Relaxed structures: P42/mnm V8N(110) on I-42d AgAlSe2(101)

2 cells of V8N(110) on 2 of AgAlSe2(101), with [001] along [010]; the film is strained by +1.2% and +1.2% in the plane and −0.9% along its normal. The learned potential PET-MAD placed the film on the substrate, for up to three pairs of terminations. DFT then relaxed up to 6 Å on each side of the interface, with the rest of the substrate held and the rest of the film rigid, and the same atoms of each slab alone.

The interface (16 Ag, 16 Al, 8 N, 32 Se and 64 V atoms), relaxed in r2SCAN+rVV10:
136
Lattice="5.9761 0 0 0 12.4091 0 0 0 46.08" pbc="T T F"
Se 3.868 2.917 7.1
Se 0.88 9.122 7.1
Ag 5.735 1.438 7.696
Ag 2.747 7.642 7.696
Ag 5.642 4.197 8.473
Ag 2.654 10.402 8.473
Se 1.631 0.427 8.96
Se 4.619 6.631 8.96
Al 3.069 2.38 9.244
Al 0.081 8.584 9.244
Se 1.736 4.245 10.023
Se 4.724 10.45 10.023
Al 2.989 6.187 10.668
Al 0.001 12.392 10.668
Se 4.474 1.778 11.123
Se 1.486 7.982 11.123
Ag 0 3.775 11.968
Ag 2.988 9.979 11.968
Se 4.264 5.686 12.623
Se 1.276 11.89 12.623
Ag 2.988 1.392 13.277
Ag 0 7.597 13.277
Se 1.494 3.408 14.123
Se 4.482 9.613 14.123
Al 2.988 5.214 14.587
Al 0 11.418 14.587
Se 4.7 0.92 15.242
Se 1.712 7.125 15.242
Al 0 2.831 15.896
Al 2.988 9.036 15.896
Se 4.482 4.637 16.36
Se 1.494 10.842 16.36
Ag 2.988 0.448 17.206
Ag 0 6.653 17.206
Se 1.276 2.359 17.86
Se 4.264 8.564 17.86
Ag 2.988 4.27 18.515
Ag 0 10.475 18.515
Se 4.482 0.082 19.361
Se 1.494 6.286 19.361
Al 0 1.887 19.824
Al 2.988 8.092 19.824
Se 4.7 3.798 20.479
Se 1.712 10.003 20.479
Al 0 5.709 21.134
Al 2.988 11.914 21.134
Se 1.494 1.311 21.597
Se 4.482 7.515 21.597
Ag 3.062 3.267 22.521
Ag 0.057 9.457 22.452
Se 1.412 5.292 22.999
Se 4.246 11.387 23.046
Ag 0.14 0.716 23.734
Ag 2.8 7.488 23.782
Se 4.651 2.89 24.675
Se 1.323 9.429 24.752
Al 0.04 4.804 24.901
Al 3.084 11.026 25.14
Se 4.947 6.782 25.551
Al 5.042 0.938 26.127
Se 2.038 1.146 26.138
Se 2.068 4.444 26.261
Al 0.72 9.093 27.177
Se 3.615 9.203 27.42
V 3.53 11.944 27.444
V 3.577 2.783 27.463
V 3.605 5.863 27.505
V 0.571 5.981 27.525
V 0.662 11.99 27.531
V 0.585 2.793 27.59
V 2.152 7.437 28.706
V 5.093 7.469 28.691
V 5.095 1.235 28.84
V 5.158 10.605 28.813
V 2.087 1.237 28.853
V 2.082 4.375 28.888
V 5.072 4.409 28.854
V 2.124 10.617 28.856
V 0.646 8.981 29.975
V 3.65 8.998 30.005
V 0.62 5.993 30.291
V 3.611 5.988 30.284
V 0.62 12.083 30.32
V 3.621 12.082 30.305
V 0.623 2.83 30.432
V 3.6 2.817 30.427
V 2.122 0.908 31.843
V 5.104 0.91 31.84
N 2.117 2.827 31.83
N 5.104 2.829 31.824
V 2.12 4.745 31.842
V 5.106 4.744 31.846
V 2.125 7.615 31.842
V 5.118 7.611 31.834
N 0.636 9.021 31.861
N 3.623 9.02 31.876
V 2.134 10.43 31.852
V 5.122 10.431 31.85
V 0.628 2.821 33.204
V 3.616 2.821 33.204
V 0.628 5.999 33.407
V 3.616 5.999 33.407
V 0.627 12.051 33.405
V 3.615 12.051 33.405
V 0.628 9.025 33.753
V 3.616 9.025 33.753
V 2.122 1.221 34.795
V 5.11 1.221 34.795
V 2.123 4.416 34.797
V 5.111 4.416 34.797
V 2.122 7.414 34.932
V 5.11 7.414 34.932
V 2.123 10.635 34.93
V 5.111 10.635 34.93
V 0.629 2.817 36.032
V 3.617 2.817 36.032
V 0.626 5.863 36.344
V 3.614 5.863 36.344
V 0.627 12.18 36.344
V 3.616 12.18 36.344
V 0.629 9.027 36.478
V 3.617 9.027 36.478
V 2.116 1.512 37.731
V 5.104 1.512 37.731
V 2.116 4.122 37.728
V 5.104 4.122 37.728
N 2.123 9.024 37.824
N 5.111 9.024 37.824
V 2.123 7.051 37.909
V 5.111 7.051 37.909
V 2.123 10.996 37.91
V 5.111 10.996 37.91
N 0.619 2.817 38.072
N 3.607 2.817 38.072
V 0.63 9.018 39.011
V 3.618 9.018 39.011

The strained slab of P42/mnm V8N(110) alone (8 N and 64 V atoms), relaxed in r2SCAN+rVV10:
72
Lattice="5.9761 0 0 0 12.4091 0 0 0 25.6" pbc="T T F"
V 0.613 5.686 7.082
V 3.601 5.686 7.082
V 0.613 12.329 7.08
V 3.601 12.329 7.08
V 0.613 2.802 7.23
V 3.601 2.802 7.23
V 2.107 7.305 8.264
V 5.095 7.305 8.264
V 2.107 10.712 8.263
V 5.095 10.712 8.263
V 2.107 1.232 8.456
V 5.095 1.232 8.456
V 2.107 4.376 8.456
V 5.095 4.376 8.456
V 0.613 9.009 9.408
V 3.601 9.009 9.408
V 0.613 5.986 9.816
V 3.601 5.986 9.816
V 0.613 12.032 9.815
V 3.601 12.032 9.815
V 0.613 2.805 9.998
V 3.601 2.805 9.998
V 2.107 7.621 11.331
V 5.095 7.621 11.331
N 0.613 9.009 11.338
N 3.601 9.009 11.338
V 2.107 10.398 11.33
V 5.095 10.398 11.33
V 2.107 0.877 11.383
V 5.095 0.877 11.383
N 2.107 2.805 11.363
N 5.095 2.805 11.363
V 2.108 4.733 11.384
V 5.096 4.733 11.385
V 0.613 2.805 12.715
V 3.601 2.805 12.715
V 0.614 5.983 12.918
V 3.602 5.983 12.918
V 0.612 12.035 12.916
V 3.6 12.035 12.916
V 0.613 9.009 13.264
V 3.601 9.009 13.264
V 2.107 1.205 14.305
V 5.095 1.205 14.305
V 2.108 4.4 14.307
V 5.096 4.4 14.307
V 2.108 7.398 14.442
V 5.096 7.398 14.442
V 2.108 10.62 14.441
V 5.096 10.62 14.441
V 0.614 2.801 15.543
V 3.602 2.801 15.543
V 0.612 5.848 15.854
V 3.6 5.848 15.854
V 0.613 12.165 15.854
V 3.601 12.165 15.854
V 0.614 9.011 15.988
V 3.602 9.011 15.988
V 2.101 1.496 17.241
V 5.09 1.496 17.241
V 2.102 4.107 17.238
V 5.09 4.107 17.238
N 2.108 9.008 17.334
N 5.096 9.008 17.334
V 2.108 7.035 17.42
V 5.096 7.035 17.42
V 2.108 10.981 17.421
V 5.096 10.981 17.421
N 0.605 2.802 17.582
N 3.593 2.802 17.582
V 0.616 9.002 18.521
V 3.604 9.002 18.521

The interface (16 Ag, 16 Al, 8 N, 32 Se and 64 V atoms), relaxed in r2SCAN+rVV10:
136
Lattice="5.9761 0 0 0 12.4091 0 0 0 46.08" pbc="T T F"
Se 1.581 0.528 6.876
Se 4.569 6.733 6.876
Se 1.657 4.367 7.699
Se 4.645 10.572 7.699
Al 2.615 2.254 7.984
Al 5.603 8.458 7.984
Al 3.016 6.144 8.536
Al 0.028 12.348 8.536
Se 4.627 1.885 9.123
Se 1.639 8.09 9.123
Ag 0.173 3.979 9.828
Ag 3.161 10.183 9.828
Se 4.255 5.691 10.555
Se 1.267 11.896 10.555
Ag 3 1.404 11.142
Ag 0.012 7.609 11.142
Se 1.494 3.408 12.045
Se 4.482 9.613 12.045
Al 2.988 5.214 12.509
Al 0 11.418 12.509
Se 4.7 0.92 13.164
Se 1.712 7.125 13.164
Al 0 2.831 13.819
Al 2.988 9.036 13.819
Se 4.482 4.637 14.282
Se 1.494 10.842 14.282
Ag 2.988 0.448 15.128
Ag 0 6.653 15.128
Se 1.276 2.359 15.782
Se 4.264 8.564 15.782
Ag 2.988 4.27 16.437
Ag 0 10.475 16.437
Se 4.482 0.082 17.283
Se 1.494 6.286 17.283
Al 0 1.887 17.747
Al 2.988 8.092 17.747
Se 4.7 3.798 18.401
Se 1.712 10.003 18.401
Al 0 5.709 19.056
Al 2.988 11.914 19.056
Se 1.494 1.311 19.52
Se 4.482 7.515 19.52
Ag 2.988 3.326 20.365
Ag 0 9.531 20.365
Se 1.276 5.237 21.02
Se 4.264 11.442 21.02
Ag 5.926 0.991 21.652
Ag 3.037 7.063 21.662
Se 1.571 9.135 22.443
Se 4.439 2.99 22.533
Al 2.938 11.033 22.947
Al 0.032 4.76 23.022
Se 4.681 6.656 23.646
Se 1.581 0.447 23.673
Al 5.931 8.649 24.099
Al 2.838 2.442 24.237
Se 4.535 10.524 24.668
Se 1.41 4.224 24.901
Ag 3.683 5.54 26.05
Ag 0.917 11.607 25.966
Se 4.024 1.884 26.22
Ag 3.732 8.479 26.154
Se 0.905 8.457 26.367
Ag 5.651 3.881 27.303
V 2.471 0.604 27.749
V 5.502 0.686 27.807
V 5.353 6.934 27.794
V 2.295 6.967 27.89
V 2.354 10.125 27.943
V 5.387 10.113 27.873
V 3.952 2.204 28.89
V 3.895 5.436 28.942
V 1.051 2.135 29.028
V 0.941 5.464 29.064
V 3.898 8.439 29.13
V 0.885 8.485 29.185
V 0.938 11.581 29.175
V 3.939 11.626 29.17
V 5.473 3.816 30.145
V 2.508 3.857 30.176
V 2.473 0.786 30.536
V 5.459 0.796 30.534
V 2.442 6.875 30.579
V 5.41 6.858 30.553
V 2.438 10.013 30.703
V 5.424 10.021 30.695
V 0.975 2.425 32.062
V 3.963 2.43 32.072
N 2.466 3.822 32.084
N 5.454 3.818 32.069
V 0.962 5.214 32.071
V 3.957 5.218 32.076
V 0.948 8.111 32.108
V 3.947 8.109 32.101
N 0.951 10.034 32.083
N 3.942 10.033 32.086
V 0.961 11.953 32.112
V 3.946 11.957 32.098
V 2.454 10.025 33.443
V 5.442 10.025 33.443
V 2.455 0.795 33.646
V 5.443 0.795 33.646
V 2.453 6.846 33.644
V 5.441 6.846 33.644
V 2.454 3.82 33.992
V 5.442 3.82 33.992
V 0.96 8.426 35.033
V 3.948 8.426 35.033
V 0.961 11.62 35.035
V 3.949 11.62 35.035
V 0.961 2.21 35.171
V 3.949 2.21 35.171
V 0.961 5.431 35.169
V 3.949 5.431 35.169
V 2.455 10.021 36.271
V 5.443 10.021 36.271
V 2.453 0.659 36.582
V 5.441 0.659 36.582
V 2.454 6.976 36.582
V 5.442 6.976 36.582
V 2.455 3.823 36.716
V 5.443 3.823 36.716
V 0.954 8.716 37.97
V 3.942 8.716 37.97
V 0.954 11.327 37.967
V 3.942 11.327 37.967
V 0.961 1.847 38.148
V 3.949 1.847 38.148
N 0.961 3.819 38.063
N 3.949 3.819 38.063
V 0.961 5.792 38.149
V 3.949 5.792 38.149
N 2.446 10.022 38.31
N 5.434 10.022 38.31
V 2.456 3.814 39.249
V 5.444 3.814 39.249

The interface (16 Ag, 16 Al, 8 N, 32 Se and 64 V atoms), relaxed in r2SCAN+rVV10:
136
Lattice="5.9761 0 0 0 12.4091 0 0 0 46.08" pbc="T T F"
Se 1.581 0.528 6.866
Se 4.569 6.733 6.866
Se 1.657 4.367 7.69
Se 4.645 10.572 7.69
Al 2.615 2.254 7.975
Al 5.603 8.458 7.975
Al 3.016 6.144 8.526
Al 0.028 12.348 8.526
Se 4.627 1.885 9.113
Se 1.639 8.09 9.113
Ag 0.173 3.979 9.819
Ag 3.161 10.183 9.819
Se 4.255 5.691 10.546
Se 1.267 11.896 10.546
Ag 3 1.404 11.133
Ag 0.012 7.609 11.133
Se 1.494 3.408 12.036
Se 4.482 9.613 12.036
Al 2.988 5.214 12.5
Al 0 11.418 12.5
Se 4.7 0.92 13.154
Se 1.712 7.125 13.154
Al 0 2.831 13.809
Al 2.988 9.036 13.809
Se 4.482 4.637 14.273
Se 1.494 10.842 14.273
Ag 2.988 0.448 15.118
Ag 0 6.653 15.118
Se 1.276 2.359 15.773
Se 4.264 8.564 15.773
Ag 2.988 4.27 16.428
Ag 0 10.475 16.428
Se 4.482 0.082 17.273
Se 1.494 6.286 17.273
Al 0 1.887 17.737
Al 2.988 8.092 17.737
Se 4.7 3.798 18.392
Se 1.712 10.003 18.392
Al 0 5.709 19.047
Al 2.988 11.914 19.047
Se 1.494 1.311 19.51
Se 4.482 7.515 19.51
Ag 2.988 3.326 20.356
Ag 0 9.531 20.356
Se 1.276 5.237 21.011
Se 4.264 11.442 21.011
Ag 3.072 7.064 21.706
Ag 0.132 0.837 21.758
Se 4.505 2.876 22.428
Se 1.553 9.128 22.369
Al 5.969 4.695 22.938
Al 3.005 10.937 22.972
Se 4.739 6.598 23.698
Se 1.78 0.411 23.805
Al 0.069 8.586 24.13
Al 3.123 2.367 24.289
Se 1.313 3.854 24.75
Se 4.418 10.221 24.737
Ag 1.565 5.92 26.224
Ag 4.488 5.852 26.239
Se 1.389 8.673 26.163
Se 4.371 2.455 26.366
Ag 1.614 12.19 26.415
Ag 4.675 12.256 26.466
V 3.111 10.087 27.541
V 0.158 3.929 27.605
V 2.84 3.986 27.667
V 0.065 10.232 27.739
V 2.943 7.481 27.936
V 5.973 7.515 27.948
N 2.927 1.016 29.041
N 5.931 1.044 29.037
V 4.455 5.292 28.995
V 1.446 5.352 29.107
N 4.445 7.264 29.149
V 1.416 12.125 29.143
V 1.435 2.39 29.194
V 4.399 2.371 29.167
N 1.47 7.321 29.207
V 4.442 12.121 29.188
V 4.457 9.232 29.263
V 1.488 9.272 29.307
V 2.968 7.209 30.545
V 5.927 7.201 30.534
V 2.951 4.08 30.662
V 5.921 4.08 30.663
V 2.957 10.492 30.762
V 5.937 10.502 30.754
V 2.94 1.076 31.027
V 5.9 1.08 31.031
V 1.449 5.61 32.123
V 4.439 5.614 32.109
V 1.438 2.656 32.19
V 4.429 2.663 32.204
V 1.45 8.866 32.156
V 4.443 8.851 32.15
V 1.442 11.869 32.214
V 4.429 11.858 32.206
V 2.942 7.237 33.289
V 5.93 7.237 33.289
V 2.942 4.209 33.637
V 5.93 4.209 33.637
V 2.941 10.267 33.636
V 5.929 10.267 33.636
V 2.94 1.033 33.782
V 5.928 1.033 33.782
N 1.447 1.031 35.132
N 4.435 1.031 35.132
V 1.447 2.952 35.175
V 4.435 2.952 35.175
V 1.446 5.851 35.227
V 4.434 5.851 35.227
N 2.939 7.24 35.218
N 5.927 7.24 35.218
V 1.446 8.626 35.227
V 4.434 8.626 35.227
V 1.447 11.521 35.176
V 4.435 11.521 35.176
V 2.94 1.037 36.528
V 5.928 1.037 36.528
V 2.943 4.196 36.72
V 5.931 4.196 36.72
V 2.942 10.275 36.721
V 5.93 10.275 36.721
V 2.94 7.234 37.131
V 5.928 7.234 37.131
V 1.449 2.559 38.109
V 4.437 2.559 38.109
V 1.445 5.458 38.116
V 4.433 5.458 38.116
V 1.447 9.008 38.114
V 4.436 9.008 38.114
V 1.446 11.914 38.107
V 4.434 11.914 38.107
V 2.937 1.026 39.258
V 5.925 1.026 39.258

The strained slab of P42/mnm V8N(110) alone (8 N and 64 V atoms), relaxed in r2SCAN+rVV10:
72
Lattice="5.9761 0 0 0 12.4091 0 0 0 25.6" pbc="T T F"
V 2.949 4.253 7.066
V 5.937 4.254 7.066
V 2.948 10.302 7.066
V 5.936 10.303 7.067
V 2.95 7.247 7.22
V 5.938 7.247 7.22
N 2.948 1.065 8.187
N 5.936 1.065 8.187
V 1.454 2.407 8.43
V 4.441 2.407 8.43
N 1.455 7.266 8.418
N 4.443 7.266 8.418
V 1.453 12.126 8.429
V 4.441 12.127 8.429
V 1.455 5.308 8.467
V 4.443 5.307 8.467
V 1.454 9.225 8.453
V 4.442 9.225 8.453
V 2.948 7.27 9.822
V 5.936 7.27 9.822
V 2.948 4.019 10.004
V 5.936 4.019 10.004
V 2.947 10.51 9.998
V 5.935 10.51 9.998
V 2.947 1.061 10.223
V 5.935 1.061 10.223
V 1.454 5.643 11.412
V 4.442 5.643 11.412
V 1.453 8.891 11.41
V 4.441 8.891 11.41
V 1.453 2.64 11.479
V 4.441 2.64 11.479
V 1.453 11.891 11.477
V 4.441 11.891 11.477
V 2.947 7.266 12.561
V 5.935 7.266 12.561
V 2.948 4.238 12.909
V 5.936 4.238 12.909
V 2.946 10.295 12.908
V 5.934 10.295 12.908
V 2.946 1.061 13.054
V 5.934 1.061 13.054
N 1.452 1.06 14.404
N 4.44 1.06 14.404
V 1.453 2.981 14.447
V 4.441 2.981 14.447
V 1.452 11.55 14.448
V 4.44 11.55 14.448
V 1.451 5.88 14.499
V 4.439 5.88 14.499
N 2.945 7.269 14.491
N 5.933 7.269 14.491
V 1.452 8.655 14.499
V 4.44 8.655 14.499
V 2.945 1.065 15.8
V 5.933 1.065 15.8
V 2.948 4.225 15.992
V 5.936 4.225 15.992
V 2.947 10.304 15.993
V 5.935 10.304 15.993
V 2.945 7.263 16.403
V 5.933 7.263 16.403
V 1.454 2.588 17.381
V 4.442 2.588 17.381
V 1.451 5.487 17.388
V 4.439 5.487 17.388
V 1.453 9.036 17.386
V 4.441 9.036 17.386
V 1.452 11.943 17.379
V 4.44 11.943 17.379
V 2.943 1.054 18.529
V 5.931 1.054 18.529
